Relaxed crystal structures

FeO(OH) (Pmn21), relaxed in r2SCAN:
{"group": "Pmn2_1", "cell": {"a": 2.987, "b": 4.476, "c": 4.949}, "sites": [["Fe", "2a", 0, 0.2839, 0], ["O", "2a", 0, 0.4958, 0.3339], ["O", "2a", 0, 0.0017, 0.6455], ["H", "2a", 0, 0.1734, 0.5194]]}

Fe(OH)3 (R3c), relaxed in r2SCAN:
{"group": "R3c", "cell": {"a": 5.269, "c": 13.674}, "sites": [["Fe", "6a", 0, 0, 0], ["O", "18b", 0.369, -0.0036, 0.2554], ["H", "18b", 0.2136, 0.8849, 0.3025]]}

FeO2 (I-42d), relaxed in r2SCAN:
{"group": "I-42d", "cell": {"a": 5.656, "c": 5.565}, "sites": [["Fe", "4a", 0, 0, 0], ["O", "8d", 0.1375, 0.25, 0.125]]}

Fe(OH)Cl (Cmc21), relaxed in r2SCAN:
{"group": "Cmc2_1", "cell": {"a": 3.389, "b": 5.891, "c": 10.458}, "sites": [["Fe", "4a", 0, 0.1679, 0], ["O", "4a", 0, 0.1742, 0.4208], ["H", "4a", 0, 0.1803, 0.3282], ["Cl", "4a", 0, 0.4977, 0.6503]]}

FeO(OH) (Pnnm), relaxed in r2SCAN:
{"group": "Pnnm", "cell": {"a": 4.913, "b": 4.33, "c": 2.987}, "sites": [["Fe", "2a", 0, 0, 0], ["O", "4g", 0.3573, 0.2264, 0], ["H", "2d", 0.5, 0, 0]]}

FeO(OH) (I41md), relaxed in r2SCAN:
{"group": "I4_1md", "cell": {"a": 6.135, "c": 8.373}, "sites": [["Fe", "8b", 0, 0.2342, 0], ["O", "8b", 0, 0.2166, 0.7399], ["O", "8b", 0, 0.2854, 0.2216], ["H", "8b", 0, 0.3256, 0.6566]]}

FeO(OH) (Pca21), relaxed in r2SCAN:
{"group": "Pca2_1", "cell": {"a": 5.789, "b": 4.486, "c": 5.095}, "sites": [["Fe", "4a", 0.8894, 0.7835, 0.25], ["O", "4a", 0.1312, -0.0013, 0.4163], ["O", "4a", 0.3612, 0.5028, 0.5717], ["H", "4a", 0.2683, 0.6716, 0.5054]]}

FeO(OH) (Pna21), relaxed in r2SCAN:
{"group": "Pna2_1", "cell": {"a": 5.136, "b": 5.761, "c": 4.423}, "sites": [["Fe", "4a", 0.275, 0.8897, 0.985], ["O", "4a", 0.4112, 0.1342, 0.2469], ["O", "4a", 0.5678, 0.3622, 0.7612], ["H", "4a", 0.5068, 0.2762, 0.9448]]}
